Relaxed crystal structures

HfBe2 (P63/mmc), relaxed in r2SCAN+rVV10:
{"group": "P6_3/mmc", "cell": {"a": 3.774, "c": 6.316}, "sites": [["Hf", "2b", 0, 0, 0.25], ["Be", "4f", "1/3", "2/3", 0.0174]]}

HfB (Pnma), relaxed in r2SCAN+rVV10:
{"group": "Pnma", "cell": {"a": 6.509, "b": 3.213, "c": 4.907}, "sites": [["Hf", "4c", 0.1778, 0.25, 0.1249], ["B", "4c", 0.0293, 0.25, 0.5951]]}

HfBeB (P-6m2), relaxed in r2SCAN+rVV10:
{"group": "P-6m2", "cell": {"a": 3.366, "c": 3.419}, "sites": [["Hf", "1a", 0, 0, 0], ["Be", "1d", "1/3", "2/3", 0.5], ["B", "1f", "2/3", "1/3", 0.5]]}

HfBeB (Pmmm), relaxed in r2SCAN+rVV10:
{"group": "Pmmm", "cell": {"a": 3.358, "b": 5.817, "c": 3.446}, "sites": [["Hf", "1a", 0, 0, 0], ["Hf", "1f", 0.5, 0.5, 0], ["B", "2p", 0.5, 0.1532, 0.5], ["Be", "2n", 0, 0.3219, 0.5]]}

HfBeB (P63/mmc), relaxed in r2SCAN+rVV10:
{"group": "P6_3/mmc", "cell": {"a": 3.361, "c": 6.851}, "sites": [["Hf", "2a", 0, 0, 0], ["Be", "2c", "1/3", "2/3", 0.25], ["B", "2d", "1/3", "2/3", 0.75]]}

HfB (Cmcm), relaxed in r2SCAN+rVV10:
{"group": "Cmcm", "cell": {"a": 3.499, "b": 9.109, "c": 3.218}, "sites": [["Hf", "4c", 0, 0.1426, 0.25], ["B", "4c", 0, 0.4435, 0.25]]}
